Relaxed structures: P63/mmc La(0001) on P63/mmc WSe2(0001)

3 cells of La(0001) on 4 of WSe2(0001), with [01-10] along [11-20]; the film is strained by +1.6% and +1.6% in the plane and −1.7% along its normal. The learned potential PET-MAD placed the film on the substrate, for up to three pairs of terminations. DFT then relaxed up to 6 Å on each side of the interface, with the rest of the substrate held and the rest of the film rigid, and the same atoms of each slab alone.

The strained slab of P63/mmc La(0001) alone (La12), relaxed in r2SCAN+rVV10:
12
Lattice="6.5986 0 0 -3.2993 5.7146 0 0 0 21.6" pbc="T T F"
La 4.282 0.893 6.468
La 0.983 2.798 6.468
La -2.316 4.703 6.468
La 2.128 0.971 9.281
La -1.172 2.876 9.281
La 2.128 4.78 9.281
La 4.283 0.878 12.341
La 0.984 2.783 12.341
La -2.316 4.688 12.341
La -0.123 0.872 15.073
La 3.177 2.777 15.073
La -0.123 4.682 15.073
